Relaxed structures from a DFT study of an O vacancy holding one H in amorphous In-Ga-Zn oxide (In:Ga:Zn = 1:2:1)

They can include metastable forms and reference structures, such as a clean host or a free molecule. Learned potentials proposed many of the starting structures, and made any amorphous part.

A periodic cell (Ga36HIn18O98Zn18, charge +1), relaxed in HSE06:
171
Lattice="12.9681 0 0 0 12.9681 0 0 0 12.9681" pbc="T T T"
O 12.891 1.567 0.055
Ga 5.833 10.76 0.128
Zn 3.912 0.745 0.151
Ga 1.291 6.203 0.187
Ga 11.463 8.441 0.203
O 2.646 7.569 0.267
O 12.831 4.903 0.446
O 5.26 5.062 0.366
H 4.29 4.992 0.548
O 11.661 10.294 0.478
O 2.182 12.804 0.49
O 6.896 9.315 0.722
Zn 2.72 3.14 0.799
Ga 8.688 9.851 0.824
In 10.988 1.531 0.888
O 0.034 7.636 0.87
O 9.728 8.277 0.853
O 7.661 3.626 1.146
O 2.582 5.127 1.133
O 7.212 11.815 1.144
O 4.706 11.916 1.095
Ga 9.169 6.536 1.191
O 1.87 10.158 1.387
Ga 0.884 0.75 1.467
O 9.081 1.133 1.553
Ga 6.554 4.987 1.744
O 7.402 6.571 1.653
Zn 3.379 6.717 1.858
Ga 12.966 4.011 2.038
Ga 0.854 8.825 2.046
O 11.918 12.858 1.99
O 1.215 2.536 2.175
Zn 6.391 8.173 2.235
O 11.39 3.068 2.264
O 9.502 10.717 2.321
Ga 11.363 11.068 2.311
Zn 4.359 1.96 2.419
Ga 7.936 2.249 2.409
O 10.338 5.849 2.372
In 2.947 11.645 2.428
Ga 6.028 12.612 2.35
O 6.319 1.477 2.465
O 4.64 7.63 2.898
O 12.333 9.539 2.942
O 1.244 12.727 3.007
O 1.875 7.756 3.213
O 4.283 0.115 3.347
O 6.2 4.695 3.484
O 0.611 4.726 3.651
O 8.791 3.055 3.837
O 3.672 3.188 3.802
O 7.377 8.75 3.812
Ga 12.612 0.119 3.935
Ga 10.65 2.857 3.942
O 6.689 11.778 3.889
Ga 3.475 8.534 3.987
O 3.57 10.372 4.002
Ga 10.654 6.106 4.099
In 8.379 10.611 4.134
In 1.712 2.981 4.264
Zn 0.697 6.608 4.275
O 11.574 11.53 4.354
O 11.18 1.217 4.502
Ga 4.837 4.239 4.671
O 11.854 7.367 4.701
Ga 11.652 9.422 4.674
O 11.107 4.405 4.903
O 0.864 1.246 5.055
In 7.753 4.337 5.12
O 9.134 6.389 5.149
O 9.859 9.391 5.134
In 5.12 12.365 5.087
Ga 7.679 7.633 5.179
O 6.048 3.215 5.626
O 3.226 8.329 5.801
Zn 10.446 12.727 5.761
O 6.835 6.134 5.902
O 4.117 5.327 5.993
Zn 3.04 10.272 5.986
O 1.545 11.485 6.074
Ga 1.905 0.332 6.21
O 8.732 11.499 6.183
O 1.572 3.618 6.321
In 12.647 4.495 6.34
O 0.832 6.358 6.256
O 12.649 9.431 6.256
O 3.689 0.233 6.473
O 6.116 0.437 6.706
O 9.363 1.183 6.69
Zn 2.746 6.676 6.657
O 7.62 8.719 6.686
O 4.91 10.754 6.664
O 8.861 4.109 6.944
Ga 9.18 9.729 6.898
Ga 5.506 5.845 7.14
In 12.344 7.594 7.149
Ga 0.077 11.037 7.055
In 9.406 6.213 7.266
O 11.554 12.017 7.286
In 5.541 2.444 7.431
Ga 10.013 2.673 7.391
O 11.862 2.81 7.413
Zn 5.869 9.21 7.406
In 7.979 0.017 7.668
O 11.449 5.662 7.666
O 10.261 8.136 7.661
Ga 4.923 12.272 7.788
O 1.176 0.636 7.908
Ga 2.452 3.885 7.903
O 5.21 7.414 8.015
O 6 4.479 8.223
O 3.716 2.621 8.399
O 2.687 5.657 8.397
Ga 0.081 1.983 8.577
O 9.175 10.318 8.698
O 0.932 10.936 8.76
O 7.004 1.956 8.867
Zn 10.591 11.746 8.888
O 6.457 12.152 8.958
In 7.767 3.957 9.114
O 3.722 11.902 9.145
O 9.739 3.047 9.238
O 1.203 3.33 9.207
O 12.759 8.213 9.16
Ga 1.969 12.438 9.157
O 8.979 5.747 9.289
Zn 10.769 4.746 9.35
O 5.949 9.498 9.486
O 9.216 12.941 9.489
In 10.368 8.671 9.748
Ga 5.428 7.768 9.823
O 12.164 1.412 10.1
Ga 0.271 9.819 10.063
Ga 2.958 5.969 10.186
In 7.773 10.363 10.303
O 11.435 10.463 10.274
Zn 4.792 10.884 10.387
O 1.941 0.638 10.539
In 6.472 0.692 10.495
In 3.253 2.413 10.474
Zn 12.727 6.79 10.545
O 3.684 7.642 10.479
In 10.082 1.489 10.617
O 4.05 4.582 10.74
O 11.972 4.954 10.745
O 8.56 8.472 10.66
O 6.348 6.615 10.887
Zn 0.658 4.018 11.106
Zn 8.351 6.62 11.077
O 7.172 4.03 11.184
O 1.416 6.01 11.232
Ga 0.354 0.76 11.45
O 4.717 1.253 11.386
O 11.407 7.867 11.443
O 1.535 9.633 11.359
Ga 5.646 5.03 11.46
O 6.495 11.595 11.482
O 7.987 1.458 11.742
O 12.96 11.942 11.67
Ga 3.057 8.719 11.916
O 1.988 3.005 11.969
O 4.4 9.957 12.043
Ga 11.178 11.344 11.983
O 10.495 0.118 12.227
O 9.173 10.824 12.226
O 10.136 2.968 12.288
Ga 8.305 3.281 12.431
Zn 11.049 4.786 12.492
O 9.269 5.629 12.534
Zn 1.342 11.098 12.758
In 8.506 12.788 12.956

A periodic cell (Ga36HIn18O98Zn18, charge +1), relaxed in r2SCAN:
171
Lattice="12.9681 0 0 0 12.9681 0 0 0 12.9681" pbc="T T T"
O 12.942 1.597 0.042
In 8.533 12.829 0.012
Zn 3.868 0.743 0.12
Ga 5.823 10.779 0.123
Ga 1.228 6.273 0.213
O 2.717 7.481 0.249
Ga 11.433 8.442 0.191
O 12.778 4.909 0.381
Zn 3.335 3.602 0.522
O 5.055 5.029 0.48
O 11.647 10.293 0.468
O 2.19 12.775 0.507
O 6.877 9.326 0.706
O 9.693 8.274 0.838
Ga 8.669 9.863 0.803
In 11.007 1.635 0.866
O 0.022 7.666 0.863
O 7.66 3.652 1.149
O 7.215 11.835 1.137
O 4.702 11.952 1.078
Ga 9.125 6.527 1.183
O 2.238 5.091 1.332
Ga 0.767 0.566 1.427
O 1.886 10.123 1.357
O 9.122 1.165 1.582
Zn 3.685 6.41 1.557
O 7.352 6.567 1.606
Ga 6.472 4.981 1.701
H 2.145 2.477 1.885
O 11.911 12.869 1.933
Ga 0.199 4.105 1.991
Ga 0.841 8.836 2.075
Zn 6.36 8.167 2.203
O 1.234 2.41 2.261
O 11.58 3.09 2.275
O 9.488 10.739 2.295
Ga 11.345 11.078 2.298
Ga 6.025 12.64 2.333
Zn 4.379 2.007 2.376
Ga 7.947 2.282 2.407
O 10.315 5.848 2.354
In 2.964 11.614 2.422
O 6.319 1.507 2.452
O 4.622 7.514 2.784
O 12.295 9.544 2.927
O 1.205 12.63 3.009
O 4.26 0.151 3.329
O 1.783 7.804 3.278
O 6.205 4.683 3.47
O 0.623 4.686 3.723
O 8.846 3.077 3.811
O 3.656 3.182 3.797
O 7.339 8.759 3.781
Ga 10.716 2.893 3.901
Ga 3.463 8.43 3.879
O 3.606 10.29 3.938
O 6.681 11.805 3.871
Ga 12.626 0.114 3.973
Ga 10.629 6.12 4.085
In 8.367 10.62 4.116
Zn 0.701 6.595 4.292
O 11.547 11.545 4.342
In 1.729 2.991 4.41
O 11.207 1.238 4.49
Ga 4.849 4.228 4.662
O 11.841 7.363 4.712
Ga 11.643 9.415 4.666
O 11.081 4.432 4.911
O 0.888 1.206 5.079
In 7.769 4.352 5.088
O 9.095 6.39 5.124
O 9.845 9.378 5.106
In 5.122 12.402 5.078
Ga 7.632 7.638 5.153
O 6.07 3.182 5.588
O 3.313 8.268 5.738
Zn 10.448 12.737 5.748
O 6.782 6.14 5.873
Zn 3.073 10.206 5.904
O 4.079 5.26 6.014
O 1.602 11.454 6.089
Ga 1.935 0.307 6.247
O 12.658 9.437 6.241
O 8.742 11.507 6.16
O 0.833 6.355 6.27
O 1.524 3.586 6.419
In 12.613 4.518 6.357
O 3.722 0.285 6.49
Zn 2.748 6.679 6.643
O 4.905 10.754 6.647
O 6.147 0.424 6.704
O 9.389 1.188 6.694
O 7.604 8.72 6.673
O 8.837 4.123 6.946
Ga 9.174 9.73 6.876
Ga 5.477 5.842 7.136
In 12.321 7.598 7.138
Ga 0.105 11.032 7.057
In 9.355 6.229 7.268
O 11.579 12.025 7.269
In 5.548 2.434 7.407
Ga 9.998 2.7 7.399
O 11.856 2.828 7.439
Zn 5.847 9.201 7.392
O 10.239 8.148 7.637
In 8.004 0.013 7.674
O 11.412 5.68 7.685
Ga 4.947 12.258 7.791
O 1.186 0.64 7.931
Ga 2.468 3.913 7.947
O 5.216 7.409 8.026
O 5.979 4.468 8.199
O 3.721 2.619 8.386
O 2.671 5.692 8.403
Ga 0.099 2.015 8.589
O 9.184 10.334 8.67
O 0.941 10.936 8.778
O 7.001 1.952 8.879
Zn 10.615 11.752 8.871
O 6.489 12.129 8.959
O 9.706 3.071 9.249
In 7.716 3.977 9.162
O 12.73 8.211 9.16
O 3.738 11.934 9.16
Ga 1.974 12.444 9.185
O 1.25 3.316 9.289
O 8.947 5.773 9.315
Zn 10.741 4.766 9.37
O 5.919 9.514 9.475
O 9.223 12.913 9.508
In 10.344 8.669 9.741
Ga 5.424 7.776 9.839
O 12.15 1.398 10.083
Ga 0.262 9.807 10.066
Ga 2.945 6 10.2
In 7.753 10.42 10.259
O 11.43 10.464 10.275
In 3.241 2.433 10.448
O 3.659 7.686 10.449
Zn 4.76 10.875 10.4
In 6.463 0.7 10.516
Zn 12.707 6.769 10.522
O 1.945 0.64 10.583
In 10.061 1.504 10.613
O 8.52 8.504 10.65
O 4.059 4.63 10.744
O 11.992 4.923 10.729
O 6.31 6.666 10.981
Zn 8.308 6.657 11.092
Zn 0.692 4.035 11.242
O 7.098 4.065 11.225
O 1.399 6.038 11.249
Ga 0.319 0.748 11.432
O 4.707 1.289 11.416
O 11.369 7.822 11.443
O 1.509 9.593 11.377
O 6.453 11.618 11.48
Ga 5.588 5.097 11.623
O 7.999 1.495 11.743
O 12.961 11.933 11.694
Ga 3.053 8.701 11.933
O 2.133 3.095 12.048
Ga 11.157 11.353 11.977
O 4.368 9.973 12.063
O 10.524 0.151 12.233
O 9.166 10.853 12.211
O 10.14 3.005 12.286
Ga 8.306 3.361 12.426
Zn 11.026 4.832 12.468
O 9.223 5.61 12.514
Zn 1.347 11.059 12.743

A periodic cell (Ga36HIn18O98Zn18, charge +1), relaxed in HSE06:
171
Lattice="12.9681 0 0 0 12.9681 0 0 0 12.9681" pbc="T T T"
O 12.933 1.586 0.036
In 8.542 12.82 0.018
Zn 3.869 0.749 0.124
Ga 5.823 10.777 0.119
Ga 1.228 6.276 0.218
O 2.708 7.494 0.231
Ga 11.435 8.46 0.196
O 12.773 4.921 0.395
Zn 3.319 3.608 0.49
O 5.088 5.049 0.478
O 11.636 10.307 0.483
O 2.185 12.776 0.497
O 6.881 9.342 0.73
Ga 8.673 9.871 0.816
In 11.007 1.63 0.859
O 0.021 7.678 0.861
O 9.704 8.291 0.856
O 7.652 3.631 1.146
O 4.699 11.94 1.086
O 7.202 11.852 1.12
Ga 9.136 6.547 1.199
O 2.258 5.099 1.304
Ga 0.769 0.566 1.417
O 1.863 10.137 1.369
Zn 3.713 6.418 1.506
O 9.12 1.181 1.561
O 7.367 6.562 1.638
Ga 6.491 4.979 1.706
H 2.128 2.487 1.893
O 11.912 12.878 1.936
Ga 0.177 4.097 1.989
Ga 0.828 8.845 2.08
Zn 6.365 8.165 2.223
O 1.222 2.416 2.254
O 11.559 3.089 2.265
O 9.477 10.751 2.313
Ga 11.337 11.089 2.318
Ga 6.023 12.626 2.338
Zn 4.394 2.001 2.413
Ga 7.949 2.277 2.419
O 10.299 5.865 2.389
In 2.96 11.612 2.424
O 6.334 1.487 2.488
O 4.612 7.516 2.773
O 12.282 9.55 2.937
O 1.208 12.642 2.997
O 4.272 0.126 3.34
O 1.761 7.804 3.276
O 6.204 4.644 3.464
O 0.63 4.683 3.702
O 8.846 3.081 3.819
O 3.648 3.176 3.823
O 7.354 8.754 3.8
Ga 10.717 2.9 3.901
Ga 3.444 8.416 3.865
O 3.578 10.269 3.914
O 6.686 11.796 3.876
Ga 12.632 0.127 3.965
Ga 10.623 6.121 4.112
In 8.362 10.611 4.129
Zn 0.688 6.589 4.293
O 11.555 11.564 4.335
In 1.721 3.006 4.41
O 11.227 1.258 4.497
Ga 4.849 4.227 4.667
O 11.834 7.366 4.721
Ga 11.638 9.398 4.671
O 11.105 4.434 4.912
O 0.918 1.209 5.063
In 7.759 4.336 5.101
O 9.848 9.395 5.121
In 5.155 12.436 5.087
O 9.105 6.396 5.169
Ga 7.64 7.63 5.166
O 6.062 3.189 5.608
O 3.3 8.261 5.722
Zn 10.457 12.743 5.75
O 6.763 6.129 5.827
Zn 3.088 10.207 5.876
O 4.083 5.259 6.017
O 1.603 11.45 6.094
Ga 1.941 0.297 6.236
O 12.644 9.436 6.247
O 8.731 11.501 6.17
O 0.816 6.356 6.277
O 1.512 3.605 6.413
In 12.604 4.52 6.38
O 3.725 0.269 6.486
Zn 2.741 6.674 6.642
O 4.918 10.765 6.631
O 6.144 0.445 6.717
O 9.376 1.185 6.692
O 7.608 8.709 6.68
O 8.851 4.125 6.936
Ga 9.168 9.726 6.886
Ga 5.488 5.84 7.12
Ga 0.104 11.03 7.051
In 12.324 7.605 7.15
In 9.381 6.22 7.286
O 11.582 12.02 7.266
In 5.556 2.453 7.429
Ga 9.987 2.692 7.399
O 11.844 2.829 7.449
Zn 5.848 9.203 7.385
In 7.999 0.007 7.667
O 11.421 5.684 7.698
O 10.244 8.146 7.661
Ga 4.938 12.257 7.783
O 1.188 0.638 7.917
Ga 2.456 3.912 7.944
O 5.225 7.401 8.013
O 6.011 4.479 8.189
O 3.725 2.638 8.389
O 2.67 5.683 8.412
Ga 0.093 2 8.582
O 9.176 10.335 8.678
O 0.93 10.941 8.774
O 6.982 1.966 8.901
Zn 10.612 11.753 8.868
O 6.48 12.139 8.949
O 3.732 11.921 9.148
O 9.696 3.06 9.247
In 7.717 3.975 9.18
O 12.741 8.216 9.157
Ga 1.973 12.439 9.168
O 1.234 3.31 9.268
O 8.945 5.758 9.309
Zn 10.739 4.749 9.374
O 5.926 9.5 9.467
O 9.229 12.937 9.48
In 10.352 8.689 9.747
Ga 5.427 7.762 9.822
O 12.148 1.393 10.08
Ga 0.261 9.811 10.062
Ga 2.951 5.99 10.205
In 7.746 10.393 10.26
O 11.432 10.476 10.275
In 3.242 2.415 10.439
O 3.67 7.674 10.444
Zn 4.765 10.863 10.388
In 6.454 0.68 10.506
Zn 12.708 6.781 10.534
O 1.931 0.639 10.557
In 10.065 1.497 10.606
O 11.982 4.937 10.735
O 8.538 8.508 10.65
O 4.071 4.633 10.757
O 6.319 6.659 10.96
Zn 8.32 6.658 11.095
Zn 0.694 4.048 11.207
O 7.116 4.066 11.238
O 1.403 6.038 11.248
Ga 0.319 0.741 11.426
O 4.699 1.264 11.39
O 11.392 7.873 11.438
O 1.525 9.606 11.356
O 6.461 11.593 11.463
Ga 5.603 5.101 11.624
O 7.979 1.457 11.742
O 12.956 11.933 11.699
Ga 3.057 8.702 11.914
O 2.127 3.09 12.009
Ga 11.159 11.356 11.986
O 4.372 9.969 12.056
O 10.517 0.153 12.225
O 9.169 10.858 12.228
O 10.113 2.991 12.276
Ga 8.272 3.277 12.431
Zn 11.014 4.823 12.47
O 9.256 5.668 12.53
Zn 1.361 11.059 12.735

A periodic cell (Ga36HIn18O98Zn18, charge +1), relaxed in r2SCAN:
171
Lattice="12.9681 0 0 0 12.9681 0 0 0 12.9681" pbc="T T T"
In 8.55 12.833 0.001
Ga 5.848 10.784 0.135
Ga 1.152 6.417 0.163
Ga 11.378 8.394 0.157
O 12.781 4.957 0.34
O 2.635 7.635 0.277
O 4.99 4.702 0.401
O 11.594 10.242 0.432
O 2.319 12.872 0.41
Zn 3.089 3.973 0.547
O 6.887 9.326 0.654
O 9.64 8.187 0.783
Ga 8.677 9.803 0.759
In 11.1 1.546 0.894
O 12.939 7.726 0.903
O 7.664 3.638 1.107
O 4.692 11.944 1.109
O 7.183 11.896 1.115
Ga 9.03 6.446 1.159
Ga 1.26 1.144 1.283
O 2.099 5.377 1.419
O 9.174 1.168 1.538
O 7.22 6.505 1.473
O 1.812 10.295 1.465
Ga 6.371 4.886 1.639
Zn 3.304 6.802 1.939
O 1.648 2.79 2.017
Ga 0.305 4.17 1.959
O 11.752 12.781 1.991
Ga 0.798 8.927 2.078
Zn 6.379 8.163 2.157
Ga 11.268 11.04 2.248
O 11.72 3.049 2.259
O 9.434 10.656 2.273
Ga 8.048 2.305 2.366
O 10.198 5.826 2.378
Ga 6.034 12.668 2.367
In 2.925 11.812 2.457
O 6.45 1.498 2.561
O 4.557 8.018 2.701
O 1.224 0.047 2.785
O 12.245 9.571 2.934
O 1.806 7.924 3.279
O 4.386 0.186 3.441
O 6.113 4.627 3.417
H 3.616 5.931 3.62
O 7.39 8.671 3.74
Ga 12.559 0.169 3.77
O 8.883 3.148 3.765
O 0.616 4.707 3.751
O 6.64 11.646 3.826
Zn 5.186 2.012 3.934
Ga 10.757 2.949 3.852
O 3.725 3.217 3.99
Ga 3.448 8.678 3.979
Ga 10.585 6.142 4.091
O 3.526 10.542 4.104
In 8.36 10.548 4.115
In 1.757 2.932 4.254
Zn 0.706 6.628 4.254
Ga 4.486 4.842 4.381
O 11.595 11.567 4.411
O 11.196 1.285 4.453
O 11.832 7.373 4.683
Ga 11.641 9.476 4.689
O 11.08 4.466 4.897
O 0.87 1.202 5.012
In 7.643 4.282 5.054
Ga 7.585 7.574 5.143
O 9.851 9.354 5.113
In 5.028 12 5.067
O 9.044 6.355 5.162
O 6.082 2.948 5.429
O 6.577 6.105 5.677
Zn 10.496 12.736 5.718
O 3.261 8.337 5.793
Zn 2.927 10.21 6.147
O 1.51 11.474 6.092
Ga 1.896 0.33 6.212
O 4.013 5.209 6.186
O 0.85 6.381 6.224
O 8.711 11.437 6.161
In 12.676 4.502 6.26
O 12.644 9.444 6.267
O 3.682 0.16 6.445
O 1.545 3.539 6.364
O 6.107 0.285 6.616
O 9.397 1.125 6.667
Zn 2.737 6.694 6.662
O 7.582 8.65 6.665
O 4.834 10.627 6.769
O 8.829 4.071 6.89
Ga 9.154 9.672 6.876
Ga 5.487 5.809 7.144
In 12.333 7.583 7.118
Ga 0.034 11.061 7.077
In 5.541 2.372 7.291
Ga 10.018 2.654 7.324
In 9.429 6.147 7.25
O 11.524 12.045 7.322
O 11.872 2.843 7.413
Zn 5.874 9.136 7.472
O 10.244 8.1 7.631
In 7.968 12.928 7.604
O 11.477 5.643 7.657
Ga 4.919 12.251 7.774
O 1.185 0.653 7.918
Ga 2.521 3.933 7.858
O 6.072 4.384 8.066
O 5.266 7.34 8.097
O 3.755 2.618 8.335
O 2.575 5.714 8.415
Ga 0.124 2.049 8.566
O 9.165 10.263 8.679
O 7.014 1.888 8.762
O 0.929 10.941 8.774
Zn 10.538 11.717 8.885
O 6.458 12.078 8.938
In 7.756 3.898 9.096
O 9.733 3.004 9.191
O 12.745 8.205 9.153
O 3.723 11.92 9.158
Ga 1.97 12.453 9.161
O 1.324 3.3 9.289
Zn 10.803 4.669 9.309
O 8.987 5.702 9.291
O 5.964 9.45 9.537
O 9.144 12.875 9.526
In 10.35 8.607 9.73
Ga 5.457 7.717 9.91
O 12.163 1.402 10.052
Ga 0.263 9.81 10.068
Ga 2.942 6.015 10.18
In 7.789 10.374 10.307
O 11.414 10.424 10.272
Zn 4.823 10.872 10.345
In 6.577 0.673 10.436
In 3.252 2.457 10.405
Zn 12.713 6.716 10.446
O 3.677 7.69 10.486
O 1.967 0.637 10.583
In 10.068 1.472 10.598
O 4.064 4.613 10.631
O 12.029 4.874 10.685
O 8.539 8.434 10.673
O 6.306 6.574 11.039
Zn 8.308 6.573 11.052
O 7.12 3.989 11.153
O 4.768 1.254 11.298
Zn 0.73 4.025 11.257
O 1.413 6.05 11.252
Ga 0.308 0.723 11.389
O 11.374 7.736 11.426
O 1.489 9.639 11.405
O 6.462 11.62 11.477
Ga 5.58 4.96 11.591
O 8.038 1.489 11.714
O 12.957 11.918 11.669
Ga 3.056 8.77 11.919
Ga 11.152 11.326 11.954
O 2.208 3.099 12.084
O 4.339 10.078 12.056
O 10.55 0.12 12.211
O 9.147 10.833 12.189
O 10.194 2.959 12.272
Ga 8.375 3.414 12.396
Zn 11.054 4.78 12.432
O 9.201 5.5 12.494
Zn 3.991 0.183 12.599
Zn 1.276 11.12 12.813
O 0.019 1.627 12.953

A periodic cell (Ga36HIn18O98Zn18, charge +1), relaxed in HSE06:
171
Lattice="12.9681 0 0 0 12.9681 0 0 0 12.9681" pbc="T T T"
Ga 5.857 10.783 0.132
Ga 1.149 6.416 0.168
O 2.633 7.636 0.249
Ga 11.383 8.418 0.17
O 12.781 4.966 0.348
Zn 3.158 4.072 0.395
O 5.047 4.729 0.372
O 2.323 12.882 0.418
O 11.579 10.259 0.462
O 6.899 9.344 0.683
O 9.648 8.202 0.794
Ga 8.689 9.817 0.783
In 11.091 1.548 0.886
O 12.946 7.74 0.902
O 7.657 3.627 1.103
O 4.699 11.936 1.113
O 7.178 11.914 1.105
Ga 9.04 6.463 1.162
Ga 1.233 1.112 1.304
O 2.137 5.36 1.372
O 9.164 1.183 1.514
O 7.237 6.509 1.503
O 1.825 10.289 1.465
Ga 6.392 4.894 1.648
Zn 3.297 6.827 1.916
Ga 0.281 4.145 1.95
O 11.741 12.81 1.998
O 1.548 2.74 2.078
Ga 0.793 8.941 2.082
O 11.652 3.082 2.227
Zn 6.385 8.169 2.179
O 9.429 10.664 2.305
Ga 11.26 11.071 2.304
Ga 8.044 2.301 2.368
O 10.193 5.848 2.389
Ga 6.042 12.661 2.376
In 2.932 11.799 2.463
O 6.455 1.489 2.578
O 4.559 8.009 2.718
O 1.212 12.953 2.783
O 12.253 9.588 2.949
O 1.805 7.924 3.265
O 4.395 0.165 3.443
O 6.096 4.628 3.42
H 3.565 5.918 3.596
O 0.617 4.717 3.721
Ga 12.561 0.181 3.776
Ga 10.746 2.962 3.844
O 8.869 3.152 3.767
O 7.395 8.671 3.767
O 6.647 11.645 3.836
Zn 5.171 2.005 3.938
O 3.707 3.204 4.019
Ga 3.439 8.674 3.979
Ga 10.598 6.142 4.094
O 3.531 10.537 4.103
In 8.356 10.542 4.137
In 1.737 2.948 4.253
Ga 4.455 4.841 4.345
Zn 0.711 6.622 4.254
O 11.577 11.587 4.386
O 11.216 1.316 4.461
O 11.841 7.382 4.664
Ga 11.636 9.418 4.687
O 11.102 4.469 4.889
O 0.897 1.197 4.994
In 7.624 4.247 5.071
O 9.853 9.37 5.132
In 5.035 11.994 5.068
O 9.101 6.393 5.192
Ga 7.632 7.574 5.159
O 6.083 2.92 5.443
O 6.665 6.085 5.712
Zn 10.497 12.745 5.716
O 3.23 8.336 5.785
O 4.048 5.26 6.139
Zn 2.933 10.212 6.142
O 1.497 11.462 6.1
Ga 1.89 0.311 6.202
O 0.83 6.384 6.235
O 8.693 11.43 6.177
In 12.661 4.506 6.28
O 12.622 9.434 6.273
O 3.671 0.129 6.436
O 1.531 3.566 6.362
O 6.09 0.289 6.623
O 9.381 1.121 6.666
Zn 2.731 6.678 6.655
O 7.596 8.655 6.671
O 4.841 10.627 6.761
O 8.841 4.067 6.879
Ga 9.156 9.676 6.894
Ga 5.509 5.807 7.125
In 12.338 7.587 7.146
Ga 0.021 11.049 7.074
In 5.536 2.378 7.304
Ga 10.009 2.643 7.323
In 9.441 6.145 7.255
O 11.517 12.034 7.315
O 11.861 2.841 7.422
Zn 5.887 9.138 7.466
In 7.95 12.928 7.596
O 11.477 5.648 7.662
O 10.254 8.099 7.659
Ga 4.903 12.249 7.767
O 1.184 0.651 7.907
Ga 2.485 3.908 7.879
O 6.073 4.383 8.062
O 5.274 7.335 8.078
O 3.749 2.621 8.345
O 2.595 5.686 8.417
Ga 0.105 2.024 8.566
O 9.163 10.263 8.699
O 6.997 1.895 8.767
O 0.91 10.947 8.774
Zn 10.531 11.724 8.887
O 6.434 12.097 8.937
In 7.758 3.892 9.081
O 3.709 11.906 9.148
Ga 1.964 12.447 9.149
O 9.724 2.995 9.185
O 12.757 8.211 9.161
O 1.299 3.279 9.287
Zn 10.796 4.658 9.31
O 8.98 5.687 9.271
O 5.984 9.441 9.531
O 9.139 12.898 9.5
In 10.365 8.629 9.74
Ga 5.458 7.714 9.885
O 12.15 1.381 10.052
Ga 0.262 9.819 10.075
Ga 2.948 6.009 10.179
In 7.798 10.344 10.329
O 11.416 10.438 10.283
Zn 4.844 10.871 10.328
In 6.571 0.667 10.427
In 3.245 2.427 10.403
Zn 12.71 6.728 10.468
O 3.687 7.681 10.476
O 1.946 0.634 10.565
In 10.058 1.467 10.591
O 4.061 4.613 10.668
O 12.015 4.888 10.69
O 8.568 8.432 10.68
O 6.321 6.575 11.001
Zn 8.324 6.566 11.04
O 7.145 3.991 11.138
Zn 0.727 4.035 11.236
O 1.417 6.045 11.249
O 4.763 1.238 11.289
Ga 0.299 0.712 11.39
O 11.395 7.783 11.433
O 1.514 9.658 11.385
O 6.483 11.602 11.468
Ga 5.614 4.968 11.562
O 8.023 1.472 11.709
O 12.955 11.914 11.687
Ga 3.067 8.773 11.901
O 4.356 10.072 12.043
Ga 11.155 11.33 11.976
O 2.208 3.097 12.062
O 10.539 0.122 12.202
O 9.148 10.838 12.208
O 10.176 2.953 12.253
Ga 8.362 3.381 12.395
Zn 11.047 4.771 12.44
O 9.209 5.52 12.506
Zn 4.006 0.191 12.63
Zn 1.305 11.125 12.809
O 0.013 1.608 12.956
In 8.55 12.834 12.965
